Relaxed structures: amorphous As27Ge22Se51

A learned potential made each cell by melting and quenching, and DFT then relaxed it at 0 K.

A cell of the glass, with its volume free (As26Ge21Se49), relaxed in r2SCAN+rVV10:
96
Lattice="13.903 0 0 0 13.903 0 0 0 13.903" pbc="T T T"
Se 5.844 4.111 0.067
Ge 0.324 6.572 0.079
Ge 7.469 2.338 0.209
Se 5.512 8.154 0.354
As 11.126 11.993 0.372
As 12.602 0.102 0.505
As 2.132 3.058 0.62
Se 12.812 10.298 0.583
Ge 5.398 10.477 0.65
As 10.586 6.406 1.006
Se 2.412 5.57 1.058
As 9.562 8.709 1.217
As 10.358 0.996 1.335
Se 7.434 11.395 1.478
Ge 6.12 13.372 1.831
As 12.712 7.389 1.872
Se 3.519 11.275 1.941
Ge 7.293 7.973 2.016
Se 12.993 3.348 2.292
Se 7.699 5.622 2.366
Se 7.285 1.448 2.451
Se 3.059 1.942 2.451
Se 0.011 13.203 2.462
Se 10.381 11.902 2.673
Se 1.782 8.427 3.011
As 10.913 2.522 3.222
Ge 13.205 5.487 3.355
Ge 1.776 6.061 3.414
As 4.585 12.644 3.581
Ge 0.984 1.494 3.946
As 5.118 4.161 4.024
Se 6.157 8.634 4.036
Ge 12.101 12.869 3.985
As 12.14 9.304 4.49
As 7.098 5.612 4.709
Ge 6.013 10.931 4.726
Se 3.737 5.98 4.77
Se 11.495 1.018 5.031
As 0.722 9.288 4.99
Se 11.643 5.541 5.114
Se 8.498 3.798 5.538
Se 2.248 13.816 5.564
As 8.103 11.859 5.684
Se 6.925 0.096 5.813
Se 12.201 11.364 5.832
Se 0.987 3.378 5.933
Se 4.882 2.737 5.974
Se 9.198 7.867 6.144
Se 0.867 7.315 6.403
As 11.614 7.655 6.373
Se 4.317 10.428 6.371
Ge 6.759 3.675 7.119
Ge 1.45 1.385 7.172
Ge 2.656 4.491 7.458
As 7.789 10.471 7.746
Se 6.228 5.883 7.802
Ge 7.202 0.274 8.177
Se 1.022 10.713 8.218
Ge 8.385 6.93 8.256
Se 13.766 13.894 8.264
Ge 5.456 10.957 8.393
As 9.564 13.618 8.457
Ge 1.151 8.384 8.564
Se 3.134 2.153 8.765
Se 11.374 10.726 8.884
Se 0.459 4.671 9.008
Se 7.15 2.5 9.106
Se 10.12 5.586 9.106
Se 5.299 13.221 9.221
Se 3.31 7.749 9.289
As 9.157 11.48 9.583
Se 11.428 2.717 9.664
Se 13.167 7.481 9.731
Se 7.506 8.352 9.946
As 2.43 11.597 9.911
Ge 13.029 1.09 10.224
As 4.154 9.767 10.251
Ge 1.764 3.378 10.366
As 9.807 1.112 10.521
As 11.745 9.155 10.694
As 9.57 5.34 11.436
Se 11.573 13.565 11.444
Se 3.333 4.721 11.532
Se 0.793 1.754 11.791
Se 1.034 11.844 11.861
Ge 7.75 7.101 12.081
Ge 13.603 9.9 12.262
Se 7.015 0.649 12.524
As 11.305 6.724 12.527
Se 5.192 11.595 12.471
Se 13.055 4.99 12.689
Se 1.442 8.327 12.828
Se 9.075 9.119 12.842
As 4.08 2.887 12.895
As 4.96 13.746 13.532
Se 9.778 2.936 13.829

A cell of the glass, with its volume free (As26Ge22Se50), relaxed in r2SCAN+rVV10:
98
Lattice="14.236 0 0 0 14.236 0 0 0 14.236" pbc="T T T"
Ge 6.992 2.522 0.345
Ge 10.41 3.219 0.256
Se 11.36 5.374 0.564
Se 7.563 9.327 0.761
As 2.49 5.49 0.923
As 8.266 7.036 0.926
Se 3.537 8.515 0.961
As 8.259 0.571 1.08
Ge 6.047 5.926 1.131
Se 13.451 9.917 1.309
Se 2.596 12.181 1.409
Se 2.107 3.244 1.79
Se 0.606 6.418 2.136
Se 9.832 2.009 2.233
Se 6.22 3.776 2.195
Se 14.118 0.484 2.351
As 4.102 6.698 2.443
As 12.112 13.371 2.457
Ge 3.316 10.236 2.594
Ge 11.337 5.328 2.946
As 4.654 0.828 2.998
Se 6.91 14.149 2.956
Ge 1.031 12.777 3.095
Ge 0.547 4.305 3.233
As 13.274 11.281 3.27
As 8.39 7.276 3.39
Se 5.369 10.966 3.531
Se 12.595 3.416 3.568
As 10.362 8.816 3.637
Se 12.259 7.36 3.701
Se 9.224 5.138 3.97
Se 1.87 9.366 4.222
Se 9.335 12.08 4.173
Ge 11.212 13.493 4.77
As 4.395 13.629 4.999
Se 4.655 1.922 5.175
Se 2.055 13.2 5.247
As 5.547 9.362 5.34
Se 1.509 4.066 5.36
Ge 7.306 2.092 5.519
Se 10.614 1.36 5.732
Se 10.005 8.772 6.029
Ge 9.005 10.909 6.248
As 3.162 9.646 6.304
Se 12.436 12.396 6.507
Se 2.986 7.244 6.585
Se 7.25 14.178 6.647
As 13.792 3.945 6.882
Se 6.68 10.816 6.915
Se 13.195 6.287 6.979
Se 6.658 6.739 7.138
Ge 9.405 0.335 7.569
Se 9.807 5.7 7.806
Ge 10.413 12.3 7.774
Se 7.068 3.084 8.057
Ge 4.65 7.275 8.268
As 1.486 4.076 8.462
Se 4.455 14.105 8.58
Ge 11.082 3.835 8.729
As 7.712 5.377 8.833
Se 0.373 9.018 8.905
Ge 9.109 2.233 9.137
Se 4.358 9.501 9.191
Se 0.997 12.302 9.231
As 13.176 7.031 9.271
As 9.551 9.512 9.798
Ge 2.404 14.172 9.764
Ge 1.186 2.097 9.897
Se 4.319 5.55 9.861
Se 11.008 11.427 9.903
Se 13.163 1.366 10.131
As 0.788 5.652 10.2
Se 7.911 13.129 10.18
Ge 2.319 8.774 10.265
As 5.586 13.525 10.685
Se 7.145 7.776 11.031
As 6.086 1.703 11.144
Se 11.067 4.691 11.073
As 7.497 10.224 11.064
As 8.495 1.04 11.294
As 3.142 6.806 11.505
Ge 1.118 12.022 11.59
Ge 12.624 3.054 11.72
As 10.282 8.193 11.877
Se 1.986 2.923 12.009
Se 2.68 13.732 12.111
As 0.251 4.498 12.32
Se 12.528 8.827 12.333
Se 1.94 9.946 12.334
As 5.279 7.798 12.563
Se 13.413 12.782 12.69
Se 8.479 3.708 13.14
Se 5.417 5.449 13.117
Ge 8.918 9.878 13.076
Se 5.158 1.648 13.405
Se 11.902 1.692 13.523
Ge 12.412 10.842 13.605
Se 10.223 11.712 13.871

A cell of the glass, with its volume free (As28Ge22Se52), relaxed in r2SCAN+rVV10:
102
Lattice="14.3341 0 0 0 14.3341 0 0 0 14.3341" pbc="T T T"
As 2.494 3.001 0.136
As 1.012 11.866 0.089
Se 5.962 3.174 0.177
Se 0.078 2.506 0.337
Se 5.604 6.77 0.441
As 7.208 1.17 0.531
Se 2.753 8.848 0.544
Se 2.961 13.256 0.476
Ge 7.661 7.916 0.553
Se 6.494 11.675 0.553
Se 10.093 10.771 1.089
Se 9.288 6.265 1.163
As 13.466 12.994 1.317
As 9.111 2.696 1.484
Ge 7.872 10.139 1.628
As 10.607 0.74 1.88
Ge 0.106 0.833 2.028
As 4.342 7.92 2.13
As 1.646 10.368 2.06
Se 5.804 0.536 2.423
Se 12.671 8.645 2.397
As 3.593 11.937 2.388
As 3.305 5.638 2.461
Se 1.024 6.281 2.648
Se 12.086 4.961 2.694
As 11.38 10.554 3.059
Se 9.206 13.82 3.223
Se 1.927 1.145 3.466
Se 12.518 1.292 3.599
Ge 11.887 7.014 3.906
Ge 7.496 1.064 3.996
Se 7.599 3.49 3.989
Se 7.581 10.385 3.966
Ge 2.284 13.194 4.083
Se 9.609 7.322 4.436
Ge 12.698 3.557 4.484
Se 6.323 6.36 4.551
Se 0.224 12.089 4.713
Ge 4.184 5.589 4.77
As 9.697 9.698 4.778
Ge 0.777 6.117 5.006
Se 0.502 3.767 5.509
Se 4.096 3.423 5.834
Se 13.159 7.148 5.906
Ge 6.428 3.094 6.043
Se 10.993 3.706 6.115
Se 2.667 6.948 6.118
Se 10.504 12.926 6.148
Se 6.823 0.73 6.256
Se 3.235 13.398 6.29
Ge 11.939 11.01 6.851
Ge 1.152 12.438 6.873
As 12.411 2.721 7.799
As 5.861 6.106 7.802
Se 7.391 4.243 7.895
Se 1.202 10.313 7.901
Se 9.836 10.112 8.035
Se 14.155 14.033 8.063
As 9.861 7.606 8.206
Ge 10.437 13.893 8.304
As 10.267 1.968 8.821
Se 6.638 9.817 8.789
As 12.456 12.599 8.879
Ge 7.484 7.611 8.953
Se 4.959 1.122 9.254
As 13.11 4.68 9.258
Se 2.409 5.095 9.375
Se 12.848 8.56 9.436
Se 8.87 12.935 9.833
As 4.759 5.312 9.924
Ge 5.028 12.928 9.95
As 4.582 9.433 10.014
Se 10.878 4.962 10.113
As 10.565 8.97 10.118
Ge 1.373 11.101 10.153
Se 2.576 13.102 10.289
Se 11.307 1.273 10.86
Se 13.935 3.156 10.944
As 6.504 1.487 11.014
Ge 13.568 11.981 11.04
Ge 1.869 3.864 11.334
Ge 7.127 7.214 11.331
As 4.697 7.325 11.368
Se 1.714 9.068 11.416
Ge 13.726 8.67 11.65
As 9.338 0.164 11.681
Se 7.837 4.995 11.851
As 11.101 6.623 11.881
Se 4.896 10.602 12.118
Se 14.29 13.954 12.141
As 5.124 3.189 12.23
Se 5.722 13.832 12.226
As 3.001 1.867 12.259
Ge 7.174 11.512 12.468
Se 12.497 10.501 12.594
Se 8.348 8.724 12.711
Se 13.323 6.589 12.767
Se 10.554 13.081 13.248
Se 2.151 5.134 13.383
Ge 9.639 5.297 13.379
Se 10.269 3.017 13.723
As 12.536 0.081 13.763

A cell of the glass, with its volume free (As26Ge22Se50), relaxed in r2SCAN+rVV10:
98
Lattice="14.2476 0 0 0 14.2476 0 0 0 14.2476" pbc="T T T"
Se 9.08 11.885 0.103
Se 1.116 8.615 0.151
Se 6.073 9.422 0.512
As 9.039 1.326 0.604
Ge 7.864 7.894 0.571
As 11.375 12.438 0.609
As 6.116 13.308 1.118
Se 6.996 5.829 1.52
Se 3.23 0.794 1.668
Se 3.729 6.711 1.785
Se 0.751 4.775 1.894
Se 0.395 11.947 1.916
As 8.479 13.409 1.864
As 9.231 4.957 1.992
Se 9.485 8.711 2.199
As 5.494 0.991 2.501
Se 11.577 3.441 2.475
Se 12.965 8.288 2.801
As 5.688 9.332 2.873
Se 10.997 11.687 3.111
Ge 13.112 10.689 3.246
Ge 2.565 5.361 3.26
As 5.662 6.845 3.349
As 7.94 10.201 3.454
Ge 13.655 3.847 3.594
As 10.027 6.594 3.559
Ge 2.321 1.393 3.75
Se 0.01 1.55 4.019
Se 3.827 3.363 4.082
Ge 10.547 2.823 4.547
Se 8.19 3.028 4.526
Se 10.954 0.48 4.671
Ge 5.182 14.126 4.741
Se 8.103 6.63 5.029
As 13.68 7.772 5.061
Se 6.539 12.202 5.166
Se 2.863 13.963 5.316
Se 13.838 10.827 5.449
Se 2.323 6.201 5.475
Ge 7.843 8.933 5.616
As 13.473 5.158 5.659
Se 11.198 4.456 6.142
As 11.23 10.379 6.166
Se 5.532 8.755 6.275
Ge 3.391 4.212 6.371
As 11.616 7.947 6.416
Se 5.712 1.228 6.625
Ge 8.021 1.762 6.556
As 9.775 14.172 6.679
Se 5.483 5.119 6.947
Ge 5.361 11.017 6.935
Se 3.049 11.398 7.179
Se 1.588 3.095 7.361
Se 8.903 9.783 7.469
Se 0.456 13.75 7.768
Se 11.101 1.079 8.34
Ge 11.979 11.162 8.386
Ge 12.963 8.107 8.472
Se 8.319 2.774 8.692
Se 0.423 6.484 8.734
Se 14.103 10.179 8.706
Ge 12.563 13.518 8.805
Ge 1.672 1.189 8.949
Ge 6.477 4.243 8.971
Se 5.983 11.59 9.141
As 3.975 0.342 9.334
As 3.598 12.082 9.44
Se 7.438 6.376 9.528
As 4.357 3.636 10.078
Se 10.698 10.421 10.248
As 11.249 8.025 10.273
Se 0.272 2.476 10.408
As 4.108 6.033 10.702
Se 2.153 9.214 10.862
Ge 0.777 7.26 10.975
Se 12.26 5.217 11.162
Se 12.661 13.176 11.163
Se 6.706 0.085 11.504
As 4.303 0.217 11.803
Ge 7.696 5.82 11.823
Ge 13.718 0.883 11.957
Se 2.139 5.612 12.049
Se 8.784 3.745 12.09
As 12.808 7.364 12.108
As 3.939 2.625 12.305
As 1.298 12.01 12.288
Se 5.485 6.14 12.7
Se 9.061 7.572 12.802
As 10.444 0.353 13.135
As 3.102 9.008 13.09
Ge 10.934 4.553 13.154
Se 3.438 11.397 13.294
Se 12.173 2.096 13.409
Se 1.162 14.218 13.373
Ge 6.918 0.806 13.751
Se 12.068 10.345 13.768
Se 5.681 2.864 13.886
Ge 0.127 10.758 14.123

A cell of the glass, with its volume free (As28Ge22Se52), relaxed in r2SCAN+rVV10:
102
Lattice="14.3666 0 0 0 14.3666 0 0 0 14.3666" pbc="T T T"
Se 12.291 8.009 0.134
Ge 1.476 11.709 0.133
As 7.768 6.625 0.509
As 2.55 0.631 0.567
Se 8.781 8.805 1.014
Se 13.723 12.005 1.1
Ge 1.016 3.501 1.349
Se 5.541 10.484 1.366
Se 0.528 1.206 1.717
Se 4.19 2.053 1.719
Ge 3.499 9.358 1.721
Ge 10.736 7.859 1.944
Se 2.726 12.9 1.852
Ge 5.373 12.952 1.871
Se 13.454 4.713 2.028
Ge 10.199 13.292 1.957
Se 3.9 7.046 2.126
Se 8.151 12.03 2.157
Se 10.374 1.269 2.333
Se 10.133 5.621 2.589
As 3.004 3.758 2.865
Se 12.072 9.267 3.326
Se 2.284 9.888 3.717
Se 11.345 12.573 3.919
Ge 2.845 7.602 4.197
As 7.303 0.433 4.257
Ge 11.004 0.499 4.531
Se 8.443 8.433 4.529
As 5.274 12.166 4.547
As 7.812 12.377 4.545
As 3.27 0.401 4.674
Ge 9.138 6.126 4.724
Se 6.83 5.49 4.792
Se 0.836 6.427 4.774
Se 13.132 1.578 4.894
As 2.233 2.662 4.979
As 6.062 3.263 5.412
As 11.68 8.889 5.7
Se 11.169 5.413 5.797
As 9.039 1.319 5.909
Se 4.512 7.551 5.905
As 5.426 14.291 5.859
Se 13.797 9.926 6.193
Se 3.829 3.919 6.292
As 1.918 13.536 6.484
Ge 4.489 10.996 6.724
Ge 8.537 9.111 6.811
Se 10.305 10.666 6.756
As 3.041 9.009 7.08
Ge 13.316 1.018 7.184
As 1.164 6.338 7.182
Se 12.492 13.154 7.537
Se 6.838 3.009 7.638
Se 8.688 13.983 7.567
As 1.362 1.281 7.794
Se 6.759 10.58 7.767
Se 13.887 4.72 7.864
Ge 14.229 8.367 7.949
Ge 4.57 2.007 8.144
Se 3.508 12.736 8.129
As 11.627 5.588 8.218
Se 8.779 7.192 8.154
Se 11.566 2.201 8.342
Ge 10.745 14.352 8.671
Se 12.088 7.842 8.831
Se 5.593 6.23 9.236
Ge 3.031 8.45 9.498
Se 0.919 9.593 9.716
Ge 6.594 9.617 10.04
Se 1.472 0.589 10.097
As 7.471 7.287 10.21
Se 2.684 6.199 10.275
Se 4.104 2.849 10.361
As 13.539 0.047 10.599
Se 7.925 3.642 10.636
Se 6.416 13.209 10.707
Se 4.378 9.862 10.853
As 8.03 11.455 10.889
Ge 5.685 4.516 10.992
Se 10.41 13.87 10.967
As 0.463 6.327 11.239
As 0.022 3.866 11.6
As 13.738 12.113 11.573
As 11.122 1.747 11.816
Se 1.61 12.652 12.334
Se 12.352 4.661 12.592
As 5.4 12.3 12.767
As 13.293 1.127 12.86
Ge 8.432 3.824 12.945
Se 7.43 11.022 13.182
Ge 4.933 5.232 13.315
Se 9.496 5.926 13.307
As 1.831 3.974 13.387
Se 6.081 7.473 13.374
Se 9.589 1.842 13.609
As 1.331 6.362 13.598
Ge 12.795 13.164 13.609
Se 10.505 12.645 14.049
Se 5.742 14.221 14.118
Se 2.062 9.456 14.208
Se 6.561 3.685 14.353
Ge 13.41 5.946 14.359

A cell of the glass, with its volume free (As26Ge22Se50), relaxed in r2SCAN+rVV10:
98
Lattice="14.1979 0 0 0 14.1979 0 0 0 14.1979" pbc="T T T"
Se 1.245 3.84 0.254
As 11.047 9.271 0.538
Ge 10.529 12.074 0.453
Se 5.569 8.387 0.71
Se 8.726 0.071 0.815
Se 11.633 5.383 0.755
Se 1.679 12.792 0.845
Ge 3.269 2.588 0.859
Se 0.5 7.691 1.203
Ge 13.638 13.189 1.401
As 8.887 8.472 1.499
Ge 12.368 7.469 1.631
Ge 6.413 3.446 1.687
Se 4.401 4.639 1.763
Se 12.932 1.12 2.297
Se 8.387 4.515 2.443
Ge 3.287 13.493 2.584
As 0.792 9.538 2.749
Se 8.724 10.573 2.664
Se 3.146 9.206 2.785
Se 6.243 1.438 2.992
Se 2.306 1.64 3.198
Se 12.665 11.843 3.175
Se 12.073 7.398 4.01
Ge 11.956 13.953 3.966
Se 6.57 7.535 4.162
Ge 4.377 2.071 4.299
Se 9.598 13.701 4.275
Ge 7.311 9.792 4.44
Se 5.673 11.528 4.396
Se 2.053 12.509 4.547
Ge 3.471 10.693 4.633
As 1.742 5.919 4.655
As 0.115 7.929 4.664
As 8.798 6.733 4.781
As 8.041 4.334 4.855
As 10.217 3.1 5.125
Se 4.436 4.334 5.088
As 0.301 4.146 5.416
Se 12.956 0.663 5.937
As 9.048 1.079 5.976
Se 4.791 0.731 6.19
Se 3.11 9.241 6.491
As 8.512 10.086 6.583
As 1.306 5.494 7.038
As 8.458 7.665 7.038
As 13.8 8.198 7.122
Se 0.216 12.101 7.078
Se 11.754 9.408 7.193
Ge 11.036 0.47 7.318
As 3.451 3.987 7.252
As 2.898 1.521 7.435
Ge 10.532 3.915 7.415
Se 11.82 5.793 7.486
Ge 1.202 10.025 7.684
As 6.337 10.331 7.761
As 6.18 7.764 8.107
Se 8.497 4.631 8.445
Ge 12.562 11.342 8.363
Ge 14.03 2.241 8.46
Se 10.601 12.678 8.526
Se 11.381 2.193 8.963
Se 5.088 4.095 9.045
As 9.652 6.676 9.011
Se 6.449 0.576 9.164
Ge 4.427 1.834 9.438
Se 3.617 12.387 9.539
Se 4.002 8.649 9.711
Se 7.386 11.065 9.8
Se 0.403 0.307 9.891
Se 7.32 7.355 10.134
Se 0.64 3.915 10.209
Ge 1.169 9.956 10.188
Ge 5.826 12.8 10.319
As 2.842 6.602 10.4
Se 13.157 10.863 10.599
Se 0.814 7.768 11.11
Se 10.7 4.734 11.342
Ge 1.304 1.898 11.372
As 2.664 11.421 11.553
Se 9.107 1.126 11.652
Se 3.658 1.646 11.667
As 4.582 9.803 11.734
Ge 13.106 4.688 12.269
Se 4.023 6.169 12.416
Se 11.157 8.343 12.549
Se 9.393 11.488 12.481
Se 5.837 13.161 12.675
Se 12.466 2.414 12.805
Ge 8.201 13.454 12.82
Ge 10.297 6.206 13.097
Se 7.963 6.236 13.445
As 3.632 8.29 13.477
Se 12.569 12.805 13.548
As 0.375 1.748 13.649
Se 6.739 2.842 13.62
As 7.567 8.647 13.563
As 9.067 2.212 13.791
